Relaxed point defects in Ba3In2O6 (I4/mmm)

Each is one defect in a periodic cell, named by the atoms that it adds and removes. Nearby atoms may have rearranged, and its site needn't be the most stable one. Unless it was free, the lattice is the bulk crystal's, which may come from another functional.

One In vacancy (Ba27In17O54, net moment 1 μB), relaxed in r2SCAN:
98
Lattice="12.6078 0 0 0 12.6078 0 -18.9118 -18.9118 10.8264" pbc="T T T"
Ba 0.021 0 0.022
Ba 4.127 0 0.035
Ba 8.444 0 0.007
Ba 4.282 4.126 0.019
Ba 4.282 8.482 0.019
Ba -0.008 4.212 0.072
Ba -0.008 8.396 0.072
O 4.203 6.304 1.635
O 4.18 -2.109 1.821
O 8.397 -2.107 1.777
O 6.292 0 1.818
O 4.18 2.109 1.821
O 8.397 2.107 1.777
O -2.106 4.219 1.794
O 8.369 6.304 1.776
O -2.106 8.389 1.794
O -0.012 -2.089 1.88
O -2.085 0 1.888
O 2.064 0 1.913
O -0.012 2.089 1.88
O 2.095 4.196 1.874
O 6.295 4.192 1.873
O 2.095 8.412 1.874
O 6.295 8.415 1.873
O 0.005 6.304 1.961
In -2.13 -2.128 2.21
In 6.298 -2.086 2.201
In -2.13 2.128 2.21
In 6.298 2.086 2.201
In -2.137 6.304 2.214
In 2.136 6.304 2.219
In 6.276 6.304 2.186
In 2.094 -2.11 2.297
In 2.094 2.11 2.297
Ba -4.241 -4.209 3.93
Ba -0.045 0 3.85
Ba -4.241 4.209 3.93
Ba -0.002 -4.22 3.986
Ba 4.211 -4.205 3.999
Ba -4.208 0 3.976
Ba 4.183 0 4.02
Ba -0.002 4.22 3.986
Ba 4.211 4.205 3.999
O -6.351 -6.304 4.262
O -2.227 -6.304 4.291
O 2.232 -6.304 4.298
O -6.321 -2.098 4.275
O -2.119 -2.141 4.291
O -6.321 2.098 4.275
O -2.119 2.141 4.291
O 2.032 -2.065 4.386
O 2.032 2.065 4.386
O -4.266 -8.473 6.537
O -8.223 -8.334 6.537
O -8.223 -4.274 6.537
O -4.266 -4.134 6.537
O -8.217 0 6.531
O -4.343 0 6.496
O -0.114 -8.251 6.557
O -0.114 -4.357 6.557
O -0.254 0 6.623
Ba -6.372 -10.475 6.79
Ba -6.304 -6.304 6.823
Ba -6.372 -2.133 6.79
Ba -2.105 -10.261 6.853
Ba -10.464 -6.304 6.863
Ba -2.158 -6.304 6.856
Ba -2.105 -2.347 6.853
Ba -10.64 -10.57 7.102
Ba -10.64 -2.038 7.102
O -1.164 -12.608 7.599
In -4.393 -12.608 8.534
In -8.369 -12.608 8.615
In -8.351 -8.392 8.617
In -4.245 -8.412 8.623
In -8.351 -4.215 8.617
In -4.245 -4.196 8.623
In -12.629 -8.304 8.656
In -12.629 -4.303 8.656
O -10.395 -12.608 8.886
O -10.458 -8.325 8.856
O -10.458 -4.283 8.856
O -8.415 -14.755 8.989
O -3.968 -14.559 9.021
O -3.968 -10.657 9.021
O -8.415 -10.461 8.989
O -14.812 -8.317 8.999
O -4.326 -6.304 8.956
O -14.812 -4.291 8.999
O -12.651 -14.925 9.095
O -12.651 -10.29 9.095
O -6.253 -8.523 9.142
O -8.283 -6.304 9.067
O -6.253 -4.085 9.142
O -6.356 -12.608 9.19
O -12.633 -6.304 9.234
Ba -10.581 -14.64 10.731
Ba -10.581 -10.576 10.731
